Relaxed structures from a DFT study of a Si dangling bond (backed by three C) near the interface of SiO2 on the polar faces of 4H-SiC

They can include metastable forms and reference structures, such as a clean host or a free molecule. Learned potentials proposed many of the starting structures, and made any amorphous part.

A reaction's end (C91H8O63Si120), relaxed in r2SCAN:
282
Lattice="11.0972 0 0 -0.4268 11.089 0 -0.8096 0.6209 25.9901" pbc="T T T"
C 4.059 4.633 0.5
C 4.931 1.631 0.642
C 3.168 7.623 0.622
C 7.959 1.039 0.73
C 0.97 5.299 0.722
C 6.156 6.861 0.696
C 8.274 9.025 0.696
C 10.849 0.109 0.757
C 1.884 2.379 0.753
C 10.012 3.049 0.779
C 7.031 3.887 0.772
C 9.182 6.064 0.808
C 0.181 8.286 0.797
C 5.302 9.813 0.777
C 2.316 10.557 0.752
Si 3.624 2.896 1.228
Si 2.752 5.851 1.165
Si 6.594 2.172 1.342
Si 5.736 5.128 1.288
Si 7.852 7.319 1.346
Si 4.875 8.083 1.327
Si 1.894 8.816 1.337
Si 7.032 10.319 1.265
Si 1.457 0.658 1.373
Si 0.604 3.576 1.377
Si 8.736 4.315 1.383
Si -0.227 6.583 1.429
Si 9.981 9.497 1.371
Si 4.032 11.04 1.356
Si 9.632 1.362 1.488
C 2.749 5.841 3.121
C 6.593 2.148 3.23
C 3.618 2.896 3.157
C 5.727 5.109 3.19
C 7.874 7.317 3.229
C 4.876 8.07 3.212
C 1.903 8.803 3.227
C 7.032 10.309 3.187
C 4.033 11.033 3.236
C 1.467 0.665 3.254
C 9.6 1.385 3.324
C 0.617 3.607 3.257
C 8.734 4.354 3.257
C -0.223 6.57 3.284
C 9.998 9.518 3.254
Si 5.308 3.384 3.837
Si 2.339 4.124 3.816
Si 7.436 5.592 3.849
Si 4.447 6.339 3.819
Si 1.495 7.07 3.847
Si 6.589 8.569 3.832
Si 6.169 0.426 3.856
Si 3.183 1.176 3.851
Si 0.209 1.893 3.915
Si 8.297 2.63 3.884
Si 10.444 4.842 3.886
Si 9.58 7.802 3.884
Si 3.604 9.304 3.861
Si 0.617 10.024 3.876
Si 8.725 10.748 3.894
C 5.312 3.379 5.738
C 2.341 4.124 5.73
C 7.44 5.594 5.742
C 4.452 6.341 5.725
C 1.491 7.072 5.745
C 6.587 8.563 5.734
C 6.168 0.415 5.75
C 3.183 1.171 5.755
C 0.2 1.895 5.791
C 8.296 2.629 5.765
C 10.441 4.848 5.766
C 9.583 7.806 5.768
C 3.605 9.301 5.757
C 0.62 10.027 5.773
C 8.723 10.752 5.777
Si 1.48 0.667 6.402
Si 9.578 1.394 6.384
Si 6.585 2.136 6.373
Si 3.611 2.892 6.382
Si 0.638 3.628 6.378
Si 8.726 4.359 6.37
Si 5.728 5.11 6.358
Si 2.761 5.843 6.381
Si -0.218 6.577 6.372
Si 7.862 7.326 6.362
Si 4.881 8.065 6.371
Si 1.906 8.796 6.391
Si 10.01 9.529 6.399
Si 7.013 10.276 6.394
Si 4.035 11.024 6.388
C 8.729 4.357 8.247
C 5.725 5.113 8.242
C -0.215 6.582 8.249
C 7.86 7.333 8.238
C 1.478 0.67 8.293
C 9.576 1.392 8.258
C 6.581 2.128 8.256
C 3.613 2.887 8.28
C 0.642 3.629 8.257
C 2.757 5.843 8.281
C 4.882 8.063 8.27
C 1.905 8.796 8.286
C 10.012 9.534 8.286
C 7.013 10.28 8.287
C 4.033 11.02 8.286
Si 6.99 3.86 8.837
Si 9.159 6.114 8.829
Si 7.873 0.919 8.916
Si 4.883 1.653 8.934
Si 1.909 2.404 8.921
Si 10.038 3.108 8.852
Si 4.032 4.61 8.919
Si 1.051 5.347 8.914
Si 6.162 6.832 8.892
Si 3.185 7.564 8.928
Si 0.197 8.299 8.911
Si 8.296 9.046 8.906
Si 5.307 9.784 8.924
Si 2.33 10.523 8.922
Si -0.665 11.267 8.911
C 10.048 3.097 10.716
C 6.98 3.852 10.688
C 9.158 6.12 10.676
C 7.877 0.924 10.828
C 1.908 2.416 10.826
C 4.033 4.613 10.823
C 1.047 5.342 10.823
C 6.163 6.833 10.791
C 3.187 7.564 10.842
C 0.191 8.292 10.809
C 8.296 9.047 10.803
C 5.308 9.784 10.829
C 2.325 10.524 10.816
C -0.668 11.277 10.804
C 4.882 1.652 10.86
Si 8.727 4.357 11.106
Si 1.471 0.687 11.41
Si 5.764 5.096 11.395
Si -0.258 6.554 11.413
Si 7.881 7.3 11.396
Si 1.89 8.789 11.44
Si 10.013 9.545 11.406
Si 7.02 10.281 11.446
Si 9.585 1.428 11.459
Si 6.605 2.168 11.45
Si 3.606 2.902 11.489
Si 0.602 3.626 11.461
Si 2.749 5.84 11.483
Si 4.898 8.061 11.474
Si 4.026 11.004 11.479
C 8.719 4.331 12.831
C 1.47 0.735 13.267
C 5.805 5.089 13.278
C -0.322 6.505 13.297
C 7.9 7.277 13.294
C 1.928 8.991 13.297
C 10.023 9.564 13.277
C 7.022 10.283 13.335
C 9.581 1.456 13.442
C 6.623 2.185 13.386
C 3.602 2.901 13.449
C 0.563 3.637 13.424
C 2.772 5.815 13.373
C 4.914 8.059 13.419
C 4.049 11.012 13.402
Si 7.625 5.442 13.807
Si 8.344 2.877 13.891
Si 10.164 4.778 13.864
Si 4.532 6.298 13.942
Si 9.601 7.813 13.867
Si 0.597 10.139 13.887
Si 8.727 10.78 13.942
Si 6.185 0.446 13.969
Si 3.173 1.152 13.965
Si 0.216 1.901 14.008
Si 5.352 3.418 13.968
Si 2.285 4.134 14.042
Si 6.662 8.527 13.975
Si 3.609 9.276 14.048
H 1.628 8.247 14.131
Si 1.273 6.649 14.289
C 8.7 4.4 15.159
O 9.532 7.952 15.496
O 0.652 10.25 15.536
O 6.065 0.442 15.586
O 2.962 1.035 15.597
O 5.495 3.626 15.604
O 4.799 6.17 15.57
O 6.984 8.571 15.609
O 8.73 10.527 15.575
O 0.433 1.689 15.67
O 2.083 4.38 15.68
O 3.33 8.966 15.651
Si 8.483 9.016 16.145
Si 1.533 0.571 16.236
H 8.684 4.44 16.245
Si 5.196 4.919 16.536
H 10.402 1.755 17.109
Si 2.417 5.122 17.102
O 2.438 6.739 17.066
Si 3.066 8.24 17.098
Si 6.222 0.749 17.15
O 7.448 1.786 17.319
O 3.904 4.595 17.454
O 4.884 1.458 17.747
O 6.3 5.273 17.658
O 8.753 8.971 17.712
O 4.526 8.177 17.784
O 1.233 11.513 17.834
O 6.072 10.402 17.864
O 10.012 1.518 17.962
O 2.073 9.098 18.053
O 1.504 4.575 18.322
Si 8.605 2.153 18.389
O 8.736 3.775 18.516
Si 5.57 9.059 18.63
O 8.956 6.487 18.698
Si 8.387 7.989 18.94
Si 1.476 10.319 18.936
O 6.773 8.057 19.033
Si 4.562 2.215 19.15
O 3 2.604 19.284
Si 5.896 5.034 19.255
O 5.503 3.477 19.421
Si 8.713 5.08 19.481
O 0.059 10.017 19.643
Si 1.886 3.704 19.652
H 4.849 5.933 19.727
O 8.15 1.456 19.779
O 4.855 9.545 19.982
O 7.241 5.228 20.139
O 0.532 2.996 20.195
O 2.507 10.655 20.163
O 4.969 1.155 20.292
O 9.037 8.593 20.279
O 9.814 4.874 20.639
Si 4.059 10.756 20.67
Si 10.087 9.696 20.813
O 2.434 4.659 20.874
Si 8.665 1.171 21.279
Si -0.512 3.604 21.292
O 9.253 10.993 21.308
O 9.521 2.481 21.724
O 1.052 6.704 21.75
O -0.232 9.031 22.071
O 7.349 0.934 22.213
Si 1.653 5.254 22.172
O 4.52 10.662 22.222
O 0.414 4.221 22.495
Si 0.193 7.642 22.754
Si 5.62 11.521 23.066
O 9.965 6.799 23.199
O 2.534 5.517 23.505
O 5.216 1.567 23.829
O 1.14 7.92 24.045
O 8.833 4.462 24.096
O 4.106 3.7 24.22
O 9.766 2.032 24.313
O 5.082 5.988 24.309
O 3.935 8.179 24.266
O 6.677 8.245 24.276
O 2.389 10.116 24.331
O 8.707 10.375 24.329
O 6.159 10.651 24.305
O -0.002 11.235 24.329
O 2.618 1.584 24.364
Si 9.591 5.879 24.468
Si 3.679 5.177 24.604
Si 4.072 2.204 24.747
Si 5.321 7.512 24.818
Si 2.441 8.56 24.763
Si 7.315 9.67 24.833
Si 1.498 11.318 24.9
Si 9.632 11.625 24.883
Si 8.798 3.122 25.041
O 7.444 2.14 25.321
O -0.093 5.664 25.281
O 8.55 6.766 25.35
H 0.992 3.011 25.648
H 6.253 4.496 25.667
H -0.648 8.861 25.692
H 4.46 10.445 25.675

A reaction's end (C91H8O63Si120), relaxed in HSE06:
282
Lattice="11.0972 0 0 -0.4268 11.089 0 -0.8096 0.6209 25.9901" pbc="T T T"
C 4.058 4.633 0.512
C 3.166 7.624 0.637
C 7.963 1.047 0.743
C 4.935 1.633 0.657
C 0.969 5.3 0.733
C 6.154 6.863 0.712
C 8.272 9.031 0.711
C 10.851 0.113 0.779
C 1.887 2.381 0.772
C 10.014 3.051 0.803
C 7.032 3.89 0.789
C 9.184 6.068 0.814
C 0.182 8.29 0.815
C 5.305 9.817 0.791
C 2.317 10.561 0.771
Si 3.627 2.897 1.242
Si 2.751 5.851 1.18
Si 5.735 5.129 1.302
Si 4.875 8.086 1.34
Si 7.033 10.327 1.281
Si 1.459 0.661 1.392
Si 6.597 2.175 1.361
Si 0.607 3.579 1.397
Si 8.737 4.319 1.4
Si -0.227 6.584 1.445
Si 7.853 7.321 1.357
Si 1.894 8.818 1.353
Si 9.98 9.499 1.387
Si 4.034 11.043 1.371
Si 9.633 1.365 1.51
C 2.75 5.842 3.13
C 6.594 2.151 3.245
C 3.621 2.897 3.168
C 5.727 5.111 3.201
C 7.875 7.319 3.238
C 4.877 8.072 3.223
C 1.905 8.805 3.239
C 7.034 10.312 3.198
C 4.035 11.036 3.248
C 1.469 0.667 3.269
C 9.602 1.387 3.342
C 0.619 3.608 3.272
C 8.735 4.357 3.27
C -0.222 6.571 3.297
C 9.999 9.52 3.266
Si 5.309 3.387 3.848
Si 2.342 4.125 3.826
Si 4.447 6.341 3.827
Si 6.591 8.571 3.839
Si 6.171 0.428 3.866
Si 3.185 1.178 3.862
Si 0.211 1.895 3.927
Si 8.298 2.632 3.896
Si 10.445 4.843 3.897
Si 7.437 5.594 3.858
Si 1.497 7.071 3.855
Si 9.581 7.803 3.892
Si 3.606 9.306 3.87
Si 0.618 10.025 3.885
Si 8.725 10.749 3.904
C 5.313 3.38 5.746
C 2.344 4.125 5.735
C 7.441 5.595 5.747
C 4.453 6.343 5.729
C 1.494 7.072 5.749
C 6.59 8.565 5.736
C 6.17 0.416 5.756
C 3.184 1.172 5.762
C 0.201 1.896 5.799
C 8.297 2.631 5.773
C 10.443 4.848 5.773
C 9.584 7.806 5.772
C 3.607 9.303 5.762
C 0.621 10.028 5.777
C 8.724 10.753 5.782
Si 1.482 0.667 6.405
Si 9.579 1.394 6.387
Si 6.585 2.137 6.378
Si 3.613 2.892 6.388
Si 0.641 3.628 6.382
Si 8.727 4.361 6.373
Si 5.729 5.111 6.36
Si 2.763 5.843 6.383
Si -0.215 6.578 6.371
Si 7.864 7.327 6.362
Si 4.884 8.066 6.371
Si 1.908 8.797 6.39
Si 10.01 9.53 6.4
Si 7.015 10.277 6.397
Si 4.037 11.026 6.391
C 8.731 4.358 8.249
C 5.726 5.112 8.242
C -0.211 6.582 8.245
C 7.862 7.333 8.236
C 1.48 0.67 8.292
C 9.577 1.391 8.257
C 6.581 2.126 8.259
C 3.614 2.886 8.285
C 0.646 3.628 8.258
C 2.76 5.842 8.279
C 4.887 8.065 8.264
C 1.908 8.797 8.279
C 10.012 9.536 8.282
C 7.014 10.28 8.286
C 4.035 11.021 8.286
Si 10.041 3.106 8.847
Si 6.992 3.858 8.834
Si 9.163 6.116 8.823
Si 7.874 0.918 8.915
Si 4.883 1.652 8.939
Si 1.911 2.402 8.924
Si 4.034 4.609 8.916
Si 1.054 5.347 8.91
Si 6.164 6.832 8.887
Si 3.189 7.566 8.915
Si 0.199 8.301 8.9
Si 8.297 9.047 8.902
Si 5.309 9.784 8.921
Si 2.333 10.523 8.915
Si -0.664 11.267 8.907
C 10.053 3.093 10.706
C 6.983 3.848 10.682
C 9.163 6.121 10.669
C 7.878 0.923 10.823
C 1.908 2.41 10.827
C 4.038 4.609 10.82
C 1.052 5.342 10.817
C 6.166 6.831 10.781
C 3.193 7.568 10.818
C 0.194 8.295 10.788
C 8.295 9.046 10.794
C 5.309 9.784 10.823
C 2.328 10.524 10.801
C -0.668 11.275 10.796
C 4.88 1.65 10.866
Si 8.733 4.354 11.088
Si 1.472 0.676 11.405
Si 6.606 2.164 11.448
Si 5.772 5.093 11.385
Si -0.257 6.561 11.393
Si 7.882 7.299 11.384
Si 1.897 8.799 11.416
Si 10.014 9.543 11.392
Si 7.02 10.28 11.437
Si 9.587 1.426 11.451
Si 3.601 2.902 11.498
Si 0.604 3.621 11.454
Si 2.765 5.843 11.451
Si 4.901 8.06 11.461
Si 4.022 10.998 11.478
C 8.739 4.337 12.81
C 1.476 0.677 13.261
C 5.818 5.081 13.263
C -0.285 6.53 13.292
C 7.901 7.267 13.277
C 1.878 8.795 13.289
C 10.016 9.557 13.259
C 7.02 10.28 13.324
C 9.583 1.452 13.425
C 6.621 2.177 13.378
C 0.563 3.625 13.405
C 2.784 5.858 13.354
C 4.919 8.055 13.401
C 4.019 10.979 13.4
C 3.582 2.921 13.458
Si 10.193 4.791 13.839
Si 7.639 5.435 13.786
Si 9.596 7.813 13.84
Si 8.356 2.881 13.869
Si 4.556 6.297 13.916
Si 1.421 7.07 13.889
Si 0.618 10.045 13.879
Si 8.729 10.774 13.924
Si 6.169 0.43 13.962
Si 3.16 1.147 13.958
Si 0.224 1.872 13.988
Si 5.349 3.414 13.956
Si 2.245 4.196 14.037
Si 6.665 8.525 13.955
Si 3.555 9.214 14.03
C 8.72 4.406 15.127
H 1.26 7.141 15.337
O 4.794 6.161 15.544
O 9.54 7.942 15.469
O 0.669 10.213 15.523
O 6.063 0.446 15.578
O 2.95 1.026 15.587
O 0.426 1.655 15.648
O 5.512 3.629 15.585
O 6.993 8.56 15.584
O 3.325 8.938 15.647
O 8.736 10.51 15.554
O 1.989 4.485 15.653
Si 8.488 9 16.119
Si 1.527 0.542 16.213
H 8.703 4.446 16.212
Si 5.183 4.913 16.512
Si 6.215 0.752 17.142
H 10.393 1.765 17.082
Si 2.397 5.136 17.088
O 2.441 6.75 17.081
Si 3.072 8.246 17.107
O 7.446 1.776 17.325
O 3.876 4.57 17.396
O 6.265 5.277 17.648
O 4.882 1.466 17.739
O 8.75 8.944 17.686
O 4.527 8.191 17.794
O 1.22 11.491 17.813
O 10.014 1.551 17.943
O 6.059 10.409 17.86
O 2.074 9.095 18.057
O 1.506 4.593 18.323
Si 8.604 2.159 18.383
O 8.709 3.78 18.508
Si 5.571 9.073 18.637
O 8.942 6.481 18.708
Si 8.385 7.988 18.93
Si 1.475 10.319 18.932
O 6.775 8.075 19.037
Si 4.545 2.22 19.137
Si 5.87 5.039 19.242
O 2.985 2.608 19.271
O 5.473 3.488 19.411
Si 8.688 5.074 19.483
Si 1.882 3.715 19.646
H 4.821 5.939 19.712
O 0.068 10.02 19.655
O 8.175 1.462 19.779
O 4.862 9.559 19.989
O 7.212 5.23 20.127
O 0.526 3.013 20.183
O 2.51 10.658 20.151
O 4.954 1.166 20.28
O 9.044 8.597 20.257
O 9.777 4.852 20.646
Si 4.056 10.768 20.666
Si 10.089 9.688 20.813
O 2.434 4.659 20.872
Si 8.675 1.164 21.278
Si -0.516 3.6 21.289
O 9.247 10.976 21.31
O 9.544 2.459 21.734
O 1.057 6.697 21.764
O -0.241 9.01 22.069
O 7.35 0.938 22.204
Si 1.657 5.245 22.174
O 4.518 10.686 22.217
O 0.415 4.217 22.483
Si 0.197 7.633 22.764
Si 5.625 11.531 23.063
O 9.976 6.789 23.223
O 2.536 5.494 23.509
O 5.225 1.57 23.841
O 1.148 7.921 24.048
O 8.834 4.462 24.128
O 4.12 3.7 24.242
O 9.757 2.033 24.339
O 5.074 5.996 24.325
O 3.933 8.187 24.286
O 6.674 8.249 24.303
O 6.167 10.653 24.294
O 2.629 1.583 24.383
O 2.379 10.118 24.351
O 8.711 10.379 24.359
O -0.001 11.252 24.353
Si 9.593 5.877 24.492
Si 3.679 5.174 24.616
Si 4.082 2.204 24.762
Si 5.315 7.517 24.836
Si 2.438 8.564 24.778
Si 7.313 9.677 24.848
Si 1.499 11.325 24.92
Si 9.632 11.631 24.907
Si 8.797 3.122 25.07
O -0.097 5.668 25.312
O 7.447 2.145 25.358
O 8.556 6.763 25.373
H 0.994 3.01 25.668
H 6.252 4.498 25.685
H -0.647 8.865 25.711
H 4.466 10.449 25.688

A reaction's end (C91H8O63Si120), relaxed in HSE06:
282
Lattice="11.0972 0 0 -0.4268 11.089 0 -0.8096 0.6209 25.9901" pbc="T T T"
C 4.057 4.636 0.51
C 3.165 7.626 0.635
C 7.963 1.049 0.741
C 4.933 1.635 0.657
C 0.968 5.302 0.732
C 6.153 6.865 0.711
C 8.271 9.034 0.71
C 10.849 0.116 0.777
C 1.885 2.383 0.771
C 10.013 3.054 0.801
C 7.031 3.893 0.787
C 9.183 6.07 0.813
C 0.18 8.292 0.814
C 5.304 9.819 0.79
C 2.316 10.563 0.77
Si 3.626 2.899 1.241
Si 2.75 5.854 1.179
Si 5.734 5.131 1.3
Si 4.873 8.088 1.339
Si 7.032 10.329 1.28
Si 1.458 0.664 1.391
Si 6.596 2.178 1.36
Si 0.606 3.581 1.396
Si 8.736 4.322 1.399
Si -0.227 6.586 1.445
Si 7.852 7.324 1.355
Si 1.893 8.821 1.353
Si 9.979 9.502 1.385
Si 4.033 11.045 1.37
Si 9.632 1.367 1.509
C 2.749 5.845 3.13
C 6.593 2.153 3.243
C 3.62 2.9 3.167
C 5.726 5.113 3.2
C 7.874 7.321 3.237
C 4.876 8.074 3.222
C 1.904 8.807 3.239
C 7.033 10.314 3.197
C 4.034 11.037 3.247
C 1.468 0.669 3.268
C 9.602 1.39 3.341
C 0.619 3.611 3.271
C 8.735 4.359 3.269
C -0.222 6.573 3.296
C 9.998 9.523 3.265
Si 5.309 3.389 3.846
Si 2.341 4.128 3.826
Si 4.446 6.343 3.827
Si 6.59 8.573 3.838
Si 6.17 0.43 3.865
Si 3.184 1.18 3.86
Si 0.211 1.897 3.927
Si 8.298 2.635 3.894
Si 10.445 4.846 3.897
Si 7.436 5.596 3.856
Si 1.497 7.073 3.856
Si 9.58 7.805 3.892
Si 3.605 9.308 3.869
Si 0.617 10.027 3.885
Si 8.725 10.752 3.903
C 5.313 3.381 5.743
C 2.345 4.128 5.736
C 7.442 5.597 5.746
C 4.453 6.344 5.729
C 6.588 8.566 5.736
C 6.169 0.418 5.754
C 3.184 1.174 5.76
C 0.202 1.9 5.799
C 8.297 2.634 5.772
C 10.444 4.851 5.773
C 1.494 7.074 5.75
C 9.584 7.808 5.773
C 3.606 9.305 5.761
C 0.621 10.031 5.777
C 8.723 10.756 5.781
Si 1.482 0.67 6.405
Si 9.579 1.397 6.385
Si 6.585 2.138 6.375
Si 3.614 2.893 6.386
Si 0.642 3.632 6.383
Si 8.729 4.363 6.372
Si 5.73 5.111 6.358
Si 2.763 5.846 6.386
Si -0.215 6.58 6.373
Si 7.863 7.329 6.362
Si 4.882 8.068 6.371
Si 1.907 8.799 6.392
Si 10.01 9.533 6.4
Si 7.014 10.279 6.395
Si 4.036 11.027 6.39
C 8.735 4.361 8.247
C 5.729 5.111 8.239
C -0.211 6.586 8.248
C 7.861 7.335 8.235
C 1.48 0.673 8.292
C 9.578 1.395 8.254
C 6.583 2.127 8.255
C 3.616 2.886 8.281
C 0.649 3.635 8.26
C 2.761 5.844 8.285
C 4.883 8.065 8.265
C 1.905 8.799 8.281
C 10.01 9.538 8.282
C 7.013 10.282 8.284
C 4.034 11.021 8.285
Si 10.044 3.109 8.846
Si 6.998 3.858 8.829
Si 9.164 6.12 8.826
Si 7.876 0.92 8.911
Si 4.885 1.651 8.935
Si 1.913 2.405 8.922
Si 4.038 4.607 8.913
Si 1.053 5.354 8.92
Si 6.161 6.832 8.882
Si 3.184 7.571 8.922
Si 0.196 8.305 8.904
Si 8.295 9.049 8.899
Si 5.307 9.785 8.919
Si 2.331 10.524 8.919
Si -0.664 11.27 8.904
C 10.062 3.097 10.704
C 6.998 3.844 10.677
C 9.167 6.128 10.673
C 7.883 0.923 10.818
C 1.913 2.416 10.824
C 4.048 4.604 10.815
C 1.055 5.356 10.836
C 6.159 6.828 10.775
C 3.184 7.576 10.832
C 0.184 8.304 10.792
C 8.289 9.048 10.79
C 5.307 9.782 10.82
C 2.323 10.522 10.805
C -0.668 11.28 10.793
C 4.886 1.645 10.86
Si 8.745 4.36 11.088
Si 1.473 0.683 11.398
Si 9.591 1.432 11.448
Si 6.612 2.161 11.443
Si 5.786 5.084 11.373
Si 2.778 5.847 11.446
Si -0.253 6.582 11.421
Si 7.873 7.3 11.373
Si 1.874 8.796 11.446
Si 10.004 9.552 11.388
Si 7.016 10.283 11.431
Si 3.61 2.893 11.491
Si 0.61 3.63 11.457
Si 4.895 8.059 11.46
Si 4.018 10.992 11.475
C 8.773 4.339 12.811
C 5.885 5.046 13.249
C 1.469 0.707 13.254
C 2.976 5.716 13.319
C -0.333 6.57 13.314
C 7.855 7.273 13.267
C 1.826 8.817 13.311
C 9.991 9.578 13.257
C 7.01 10.285 13.317
C 9.587 1.463 13.425
C 6.635 2.167 13.372
C 3.608 2.883 13.449
C 0.581 3.646 13.407
C 4.901 8.043 13.399
C 4.016 10.96 13.395
Si 7.668 5.428 13.78
Si 9.516 7.84 13.823
Si 8.367 2.885 13.865
Si 10.208 4.811 13.857
Si 4.676 6.26 13.903
Si 0.591 10.098 13.87
Si 8.712 10.793 13.923
Si 6.162 0.426 13.958
Si 3.167 1.127 13.953
Si 0.225 1.898 13.99
Si 5.369 3.395 13.952
Si 2.288 4.14 14.038
H 2.478 6.475 13.967
Si 6.633 8.541 13.952
Si 3.521 9.202 14.032
Si 1.044 7.368 14.347
C 8.728 4.405 15.129
O 4.868 6.16 15.536
O 9.476 7.96 15.456
O 0.628 10.253 15.517
O 6.055 0.455 15.574
O 2.949 1.022 15.582
O 5.518 3.618 15.582
O 2.029 4.469 15.638
O 6.952 8.588 15.582
O 8.707 10.534 15.554
O 0.434 1.694 15.65
O 3.325 8.966 15.655
Si 8.444 9.029 16.122
Si 1.52 0.565 16.216
H 8.701 4.447 16.213
Si 5.208 4.905 16.513
O 2.443 6.748 17.049
Si 6.206 0.755 17.139
H 10.39 1.79 17.082
Si 2.409 5.14 17.071
Si 3.049 8.249 17.097
O 7.438 1.778 17.326
O 3.892 4.588 17.391
O 4.876 1.473 17.737
O 6.287 5.256 17.655
O 8.725 8.958 17.684
O 4.5 8.195 17.798
O 1.218 11.501 17.814
O 10.007 1.554 17.936
O 6.044 10.41 17.855
O 2.045 9.091 18.049
O 1.513 4.595 18.303
Si 8.598 2.162 18.382
O 8.709 3.784 18.51
Si 5.553 9.073 18.633
O 8.931 6.489 18.706
Si 8.368 7.995 18.927
Si 1.463 10.32 18.927
O 6.758 8.073 19.028
Si 4.54 2.222 19.137
Si 5.873 5.035 19.247
O 2.981 2.614 19.266
O 5.47 3.486 19.421
Si 8.685 5.08 19.482
Si 1.88 3.724 19.634
H 4.825 5.942 19.704
O 0.054 10.03 19.651
O 8.171 1.462 19.776
O 4.857 9.56 19.991
O 7.212 5.229 20.135
O 2.502 10.653 20.147
O 0.522 3.025 20.169
O 4.944 1.165 20.278
O 9.028 8.606 20.253
O 9.78 4.863 20.642
Si 4.047 10.767 20.665
Si 10.079 9.693 20.81
O 2.431 4.669 20.859
Si 8.67 1.171 21.277
Si -0.516 3.607 21.28
O 9.241 10.981 21.314
O 9.543 2.466 21.726
O 1.055 6.702 21.76
O -0.25 9.01 22.062
O 7.345 0.946 22.202
Si 1.657 5.25 22.166
O 4.511 10.69 22.216
O 0.417 4.22 22.475
Si 0.194 7.637 22.761
Si 5.621 11.534 23.06
O 9.975 6.79 23.221
O 2.537 5.496 23.502
O 5.223 1.572 23.842
O 1.145 7.927 24.044
O 8.834 4.464 24.127
O 4.118 3.703 24.241
O 9.756 2.035 24.336
O 5.073 5.998 24.323
O 3.931 8.188 24.285
O 6.672 8.251 24.302
O 6.165 10.655 24.29
O 2.626 1.586 24.383
O 2.379 10.121 24.351
O 8.709 10.381 24.357
O -0.002 11.253 24.352
Si 9.593 5.879 24.491
Si 3.677 5.177 24.612
Si 4.08 2.206 24.762
Si 5.314 7.519 24.835
Si 2.436 8.567 24.776
Si 7.311 9.68 24.845
Si 1.497 11.327 24.92
Si 9.63 11.633 24.906
Si 8.797 3.124 25.068
O -0.097 5.671 25.311
O 7.447 2.146 25.356
O 8.555 6.766 25.372
H 0.993 3.012 25.667
H 6.252 4.501 25.683
H -0.648 8.867 25.71
H 4.465 10.451 25.687
